Relaxed point defects in BiCuO3 (R3c)

Each is one defect in a periodic cell, named by the atoms that it adds and removes. Nearby atoms may have rearranged, and its site needn't be the most stable one. Unless it was free, the lattice is the bulk crystal's, which may come from another functional.

One O vacancy (Bi16Cu16O47), relaxed in r2SCAN:
79
Lattice="-10.9786 0 0 5.4893 9.5077 0 -21.9571 -12.677 -8.9778" pbc="T T T"
Bi -24.708 -7.924 -8.951
Bi -21.962 -3.175 -8.974
Bi -19.199 -7.948 -8.898
Cu -30.192 -11.111 -8.24
Cu -24.702 -11.082 -8.188
Cu -27.453 -6.354 -8.172
Cu -21.951 -6.338 -8.198
O -18.848 -9.518 -7.289
O -21.625 -4.664 -7.262
O -24.34 -9.422 -7.212
O -26.182 -7.48 -7.205
O -23.579 -6.866 -7.232
O -16.147 -4.668 -7.229
O -23.431 -2.718 -7.248
O -17.973 -2.714 -7.175
O -20.802 -2.159 -7.194
O -15.349 -2.127 -7.232
O -20.667 -7.445 -7.145
O -18.12 -6.865 -7.135
Bi -19.173 -4.59 -6.878
Bi -24.709 -4.755 -6.738
Bi -16.446 0.023 -6.696
Bi -10.999 -0.044 -6.694
Cu -24.706 -7.926 -5.959
Cu -21.95 -3.212 -5.965
Cu -19.22 -7.923 -5.932
Cu -16.473 -3.182 -5.946
O -14.039 -6.259 -4.986
O -17.803 -4.45 -5.022
O -12.244 -4.341 -5.001
O -20.316 -3.918 -5.039
O -14.86 -3.709 -4.986
O -16.824 -1.492 -4.966
O -11.318 -1.536 -4.965
O -14.971 0.5 -4.952
O -9.507 0.458 -4.95
O -12.157 1.046 -4.974
O -17.593 1.1 -4.966
Bi -13.723 -1.576 -4.459
Bi -10.949 3.122 -4.495
Bi -5.554 3.199 -4.45
Bi -8.226 -1.579 -4.431
Cu -19.199 -4.798 -3.744
Cu -13.74 -4.75 -3.728
Cu -16.468 0.023 -3.704
Cu -10.993 -0.018 -3.7
O -7.134 -0.49 -2.752
O -12.509 3.542 -2.83
O -6.923 3.634 -2.787
O -4.287 4.163 -2.768
O -13.38 -3.093 -2.749
O -7.874 -3.009 -2.702
O -15.204 -1.12 -2.716
O -9.729 -1.137 -2.709
O -12.593 -0.56 -2.716
O -10.66 1.636 -2.711
O -5.155 1.659 -2.716
O -9.865 4.191 -2.749
Bi -2.746 1.549 -2.195
Bi -8.257 1.59 -2.245
Bi -5.482 6.326 -2.189
Bi -0.004 6.341 -2.213
Cu -13.725 -1.611 -1.465
Cu -8.232 -1.573 -1.467
Cu -5.47 3.145 -1.47
Cu -10.997 3.162 -1.486
O -8.622 0.088 -0.503
O -6.788 2.026 -0.53
O -1.28 2.039 -0.481
O -9.39 2.635 -0.485
O -3.887 2.598 -0.464
O -5.818 4.808 -0.471
O -0.359 4.829 -0.497
O -4.013 6.802 -0.469
O 1.47 6.782 -0.482
O -6.625 7.35 -0.483
O -1.126 7.405 -0.493
O -3.062 0.027 -0.422
Bi -10.936 0.005 -0.003
